Relaxed surfaces of HgMg2Zn2Se5 (C2)

Miller indices refer to the conventional cell with roughly a = 13.1 Å, b = 5.9 Å, c = 9.3 Å, beta = 135.0°. A slab's termination, or an adsorbate's site, needn't be the most stable one. Unless it was free, the lattice is the bulk crystal's, which may come from another functional.

A (30-2) slab (5 Hg, 10 Mg, 25 Se and 10 Zn atoms), relaxed in r2SCAN+rVV10:
50
Lattice="5.8568 0 0 0 20.7443 0 0 0 22.7186" pbc="T T F"
Se 4.242 16.717 6.933
Se 4.411 8.356 7.004
Se 4.528 0.188 7.134
Se 4.347 4.428 7.111
Se 4.502 12.815 7.155
Mg 3.234 2.26 7.681
Hg 3.316 10.581 7.686
Zn 3.224 14.724 7.746
Mg 3.225 18.881 7.686
Zn 3.255 6.426 7.754
Hg 5.654 16.829 9.145
Zn 5.723 0.194 9.244
Se 1.244 2.239 9.23
Mg 5.763 4.42 9.219
Mg 5.759 8.506 9.181
Zn 5.741 12.729 9.247
Se 1.455 6.462 9.327
Se 1.24 10.682 9.319
Se 1.401 14.676 9.28
Se 1.378 18.991 9.391
Se 4.363 0.142 11.314
Se 4.225 8.521 11.275
Mg 2.829 10.677 11.321
Hg 2.854 2.348 11.359
Se 4.363 4.555 11.404
Zn 2.836 6.499 11.354
Se 4.413 12.721 11.359
Mg 2.829 14.764 11.398
Se 4.225 16.92 11.444
Zn 2.836 18.942 11.364
Se 1.378 6.45 13.327
Se 1.401 10.765 13.439
Se 1.24 14.76 13.4
Se 1.455 18.98 13.392
Mg 5.763 0.277 13.5
Se 1.244 2.458 13.489
Zn 5.723 4.503 13.475
Zn 5.741 12.713 13.472
Mg 5.759 16.935 13.538
Hg 5.654 8.613 13.574
Mg 3.234 2.437 15.037
Mg 3.225 6.56 15.033
Zn 3.224 10.717 14.973
Hg 3.316 14.86 15.033
Zn 3.255 19.016 14.964
Se 4.347 0.269 15.607
Se 4.528 4.509 15.584
Se 4.502 12.627 15.564
Se 4.411 17.085 15.714
Se 4.242 8.725 15.785

A (42-1) slab (5 Hg, 10 Mg, 25 Se and 10 Zn atoms), relaxed in r2SCAN+rVV10 with the first 10 atoms held:
50
Lattice="7.2138 0 0 2.5924 16.8528 0 0 0 22.7224" pbc="T T F"
Se 4.782 0.761 11.295
Se 2.676 14.366 11.278
Mg 0.022 0.066 11.389
Hg 4.832 3.425 11.377
Se 2.295 4.226 11.385
Mg 2.428 6.785 11.366
Se 7.245 7.694 11.444
Zn 7.286 10.148 11.363
Se 5.026 11.096 11.424
Zn 4.978 13.544 11.377
Se 5.077 10.902 6.938
Se 2.469 14.135 7.026
Se 4.565 0.736 7.117
Se 7.301 7.604 7.129
Se 2.287 4.246 7.195
Mg 4.482 3.162 7.723
Mg 4.731 13.287 7.664
Hg 9.474 16.608 7.746
Zn 2.105 6.543 7.773
Zn 7.066 9.875 7.754
Hg 3.837 10.225 9.147
Zn 3.599 0.046 9.228
Zn 1.284 3.43 9.246
Se 6.179 4.245 9.225
Mg 8.556 13.509 9.227
Mg 6.128 6.804 9.256
Se 3.677 7.537 9.27
Se 1.321 0.975 9.37
Se 8.462 10.948 9.37
Se 6.161 14.428 9.397
Se 3.795 7.66 13.348
Se 8.503 10.944 13.351
Se 6.063 14.375 13.407
Mg 3.595 0.072 13.503
Se 1.184 0.974 13.472
Zn 1.25 3.448 13.506
Se 6.186 4.4 13.471
Zn 6.119 6.873 13.512
Mg 3.726 10.221 13.501
Hg 8.643 13.617 13.555
Mg 4.621 3.225 15.05
Hg 2.08 6.564 15.006
Zn 4.582 13.365 14.988
Zn 9.511 16.716 14.994
Mg 6.929 10.028 15.075
Se 4.836 0.798 15.6
Se 2.323 4.061 15.595
Se 7.022 7.589 15.653
Se 4.749 11.104 15.662
Se 2.607 14.472 15.743

A (22-3) slab (5 Hg, 10 Mg, 25 Se and 10 Zn atoms), relaxed in r2SCAN+rVV10 with the first 10 atoms held:
50
Lattice="7.1146 0 0 2.1577 16.9261 0 0 0 22.9209" pbc="T T F"
Se 1.116 5.849 11.318
Se 8.047 16.148 11.406
Zn 5.715 16.894 11.448
Mg 1.145 3.304 11.503
Mg 5.843 6.751 11.452
Se 5.773 9.313 11.545
Zn 3.439 10.075 11.492
Se 3.5 12.521 11.453
Hg 8.13 13.49 11.477
Se 3.545 2.413 11.603
Se 3.58 2.535 6.939
Se 6.004 9.212 7.142
Se 3.388 12.86 7.112
Se 1.152 6.041 7.25
Se 8.258 16.07 7.274
Mg 3.866 0.186 7.749
Mg 1.438 3.59 7.7
Hg 3.81 10.406 7.772
Zn 8.445 13.772 7.844
Zn 6.156 6.958 7.852
Hg 4.577 3.256 9.259
Zn 2.264 6.751 9.288
Se 6.91 12.621 9.251
Mg 4.521 13.54 9.304
Zn 9.246 16.859 9.343
Se 7.131 2.39 9.399
Se 4.595 5.952 9.353
Mg 6.986 10.057 9.353
Se 2.265 9.188 9.544
Se 4.485 16.1 9.473
Se 4.534 15.989 13.38
Se 4.727 5.76 13.514
Se 2.186 9.307 13.477
Se 7.024 2.506 13.62
Zn 4.679 3.316 13.63
Zn 6.951 10.041 13.618
Se 6.928 12.516 13.646
Mg 4.544 13.458 13.639
Mg 2.149 16.85 13.602
Hg 2.169 6.627 13.654
Zn 1.441 3.563 15.12
Zn 8.46 13.624 15.102
Hg 3.979 0.203 15.15
Mg 6.174 6.86 15.246
Mg 3.73 10.318 15.194
Se 3.574 2.684 15.712
Se 5.96 9.302 15.711
Se 3.418 12.723 15.793
Se 8.3 15.902 15.774
Se 1.213 5.778 15.954

A (101) slab (5 Hg, 10 Mg, 25 Se and 10 Zn atoms), relaxed in r2SCAN+rVV10:
50
Lattice="5.8568 0 0 0 20.6089 0 0 0 22.8514" pbc="T T F"
Se 1.537 0.173 6.98
Se 1.293 12.298 7.123
Se 1.336 16.617 7.071
Se 1.558 4.171 7.175
Se 1.42 8.142 7.2
Mg 2.638 10.267 7.712
Mg 2.666 18.647 7.666
Zn 2.624 2.139 7.765
Zn 2.613 6.192 7.838
Hg 2.571 14.46 7.758
Zn 0.118 8.266 9.241
Zn 0.116 12.329 9.244
Se 4.421 2.09 9.328
Mg 0.084 4.139 9.256
Se 4.526 6.271 9.269
Se 4.574 10.297 9.33
Mg 0.134 16.488 9.315
Hg 0.28 20.596 9.275
Se 4.57 14.347 9.446
Se 4.426 18.513 9.448
Se 1.6 12.406 11.251
Hg 2.961 6.143 11.426
Se 1.396 8.305 11.364
Mg 3.049 10.279 11.39
Zn 3.054 14.399 11.373
Se 1.663 16.448 11.426
Mg 3.049 2.008 11.462
Se 1.396 3.981 11.487
Zn 3.054 18.496 11.478
Se 1.6 20.489 11.6
Se 4.426 14.382 13.403
Se 4.57 18.549 13.405
Se 4.574 1.99 13.521
Se 4.421 10.196 13.524
Mg 0.134 16.407 13.537
Zn 0.118 4.02 13.61
Se 4.526 6.016 13.582
Mg 0.084 8.148 13.595
Hg 0.28 12.3 13.576
Zn 0.116 20.567 13.607
Zn 2.613 6.094 15.014
Mg 2.638 2.019 15.139
Zn 2.624 10.148 15.087
Hg 2.571 18.435 15.093
Mg 2.666 14.249 15.185
Se 1.42 4.145 15.651
Se 1.558 8.116 15.676
Se 1.293 20.598 15.728
Se 1.336 16.278 15.781
Se 1.537 12.114 15.872
